Relaxed point defects in Zr2AlCo3 (P63/mmc)

Each is one defect in a periodic cell, named by the atoms that it adds and removes. Nearby atoms may have rearranged, and its site needn't be the most stable one. Unless it was free, the lattice is the bulk crystal's, which may come from another functional.

One Zr vacancy (Al8Co24Zr15, net moment 8.9 μB), relaxed in r2SCAN:
47
Lattice="-2.6464 -4.4025 7.776 -2.6464 -4.4025 -7.776 4.979 -8.6238 0" pbc="T T T"
Al 2.325 -13.016 -7.717
Al -0.153 -8.713 -7.716
Co 0.954 -12.411 -5.803
Co -0.344 -10.199 -5.799
Co -1.498 -7.966 -5.795
Co -2.652 -5.922 -5.798
Zr 2.302 -10.143 -5.314
Zr -0.089 -5.792 -4.336
Al 2.32 -12.986 -3.89
Al -0.134 -8.725 -3.889
Zr -0.132 -11.539 -3.356
Zr -2.676 -7.308 -3.311
Co 1.004 -13.769 -1.969
Co 2.367 -11.486 -1.942
Co -1.472 -9.478 -1.949
Co 1.177 -9.435 -1.941
Co 3.647 -9.37 -1.899
Co -0.137 -7.22 -1.938
Co -1.345 -5.12 -1.943
Co 1.184 -5.075 -1.903
Zr -0.027 -2.897 -0.466
Zr -0.216 -11.906 -0.355
Zr 2.615 -7.098 -0.357
Zr -2.955 -7.154 -0.309
Al -0.178 -8.733 -0.013
Al -2.59 -4.351 0.022
Zr -2.704 -10.177 0.414
Zr -0.113 -5.847 0.446
Zr 2.356 -10.092 0.469
Co -1.559 -12.258 1.969
Co 1.057 -12.22 1.968
Co -0.191 -10.207 1.968
Co -3.939 -8.127 1.97
Co -1.46 -8.002 1.963
Co 1.12 -7.968 1.964
Co -2.614 -5.855 1.967
Co -1.317 -3.622 1.982
Zr 2.368 -10.102 3.425
Zr -0.117 -5.822 3.45
Al 2.332 -13.012 3.912
Al -0.183 -8.72 3.922
Zr -2.836 -7.238 4.33
Zr -0.235 -11.76 4.413
Co 2.354 -11.49 5.836
Co 1.166 -9.444 5.835
Co -0.137 -7.226 5.863
Co -1.351 -5.117 5.866

One Co vacancy (Al8Co23Zr16, net moment 8.7 μB), relaxed in r2SCAN:
47
Lattice="-2.6464 -4.4025 7.776 -2.6464 -4.4025 -7.776 4.979 -8.6238 0" pbc="T T T"
Al 2.327 -13.029 -7.73
Co 0.983 -12.307 -5.832
Co -0.178 -10.218 -5.832
Co -1.47 -7.976 -5.832
Co -2.698 -5.931 -5.832
Zr 2.379 -10.084 -4.337
Zr -0.071 -5.831 -4.33
Al 2.327 -13.029 -3.934
Al -0.151 -8.711 -3.892
Zr -0.201 -11.632 -3.41
Zr -2.697 -7.287 -3.401
Co 2.376 -11.541 -1.982
Co 1.154 -9.443 -1.955
Co -0.131 -7.22 -1.953
Co -1.343 -5.105 -1.98
Co 1.019 -13.785 -1.942
Co -1.471 -9.473 -1.946
Co 3.666 -9.383 -1.946
Co 1.176 -5.07 -1.942
Zr -0.202 -11.618 -0.478
Zr -2.656 -7.282 -0.468
Zr 2.446 -7.23 -0.478
Zr -0.05 -2.884 -0.487
Al -2.797 -13.113 0.004
Al -0.146 -8.711 -0.006
Al -2.633 -4.391 -0.016
Zr -0.268 -14.486 0.449
Zr -2.717 -10.234 0.442
Zr -0.079 -5.789 0.442
Zr 2.378 -10.128 0.456
Co -1.475 -12.35 1.944
Co 1.039 -12.298 1.944
Co -0.173 -10.205 1.944
Co -1.495 -7.99 1.944
Co 1.147 -7.939 1.944
Co -2.692 -5.913 1.944
Co -1.324 -3.658 1.944
Zr 2.378 -10.128 3.432
Zr -0.079 -5.789 3.446
Al -0.146 -8.711 3.894
Al -2.633 -4.391 3.904
Zr -0.202 -11.618 4.366
Zr -2.656 -7.282 4.356
Co 1.154 -9.443 5.843
Co -0.131 -7.22 5.841
Co 2.376 -11.541 5.87
Co -1.343 -5.105 5.868

One Al vacancy (Al7Co24Zr16, net moment 8 μB), relaxed in r2SCAN:
47
Lattice="-2.6464 -4.4025 7.776 -2.6464 -4.4025 -7.776 4.979 -8.6238 0" pbc="T T T"
Co 1.071 -12.349 -5.891
Co -2.7 -5.819 -5.888
Co -0.152 -10.233 -5.837
Co -1.462 -7.961 -5.842
Zr 2.4 -10.104 -4.392
Zr -0.087 -5.806 -4.381
Al -0.154 -8.715 -3.899
Al -2.644 -4.397 -3.875
Zr -2.683 -7.305 -3.485
Zr -0.203 -11.607 -3.435
Co 1.02 -13.799 -1.953
Co -1.481 -9.465 -1.953
Co 2.356 -11.511 -1.94
Co 1.165 -9.448 -1.941
Co 3.708 -9.364 -1.91
Co -0.109 -7.225 -1.948
Co -1.331 -5.111 -1.947
Co 1.172 -5.07 -1.933
Zr -0.252 -11.643 -0.451
Zr -2.633 -7.27 -0.534
Zr 2.494 -7.281 -0.449
Zr -0.085 -2.828 -0.429
Al -0.157 -8.714 0
Al -2.646 -4.402 0
Al 2.489 -4.312 0
Zr -0.228 -14.601 0.429
Zr -2.808 -10.148 0.449
Zr 2.319 -10.159 0.534
Zr -0.062 -5.785 0.451
Co -1.486 -12.359 1.933
Co 1.017 -12.317 1.947
Co -0.205 -10.203 1.948
Co -4.022 -8.065 1.91
Co -1.478 -7.981 1.941
Co -2.67 -5.918 1.94
Co 1.167 -7.964 1.953
Co -1.334 -3.63 1.953
Zr -0.11 -5.821 3.435
Zr 2.369 -10.124 3.485
Al -0.159 -8.714 3.899
Al -2.649 -4.408 3.875
Zr -0.227 -11.622 4.381
Zr -2.714 -7.324 4.392
Co 1.149 -9.468 5.842
Co -0.161 -7.196 5.837
Co 2.386 -11.61 5.888
Co -1.385 -5.079 5.891
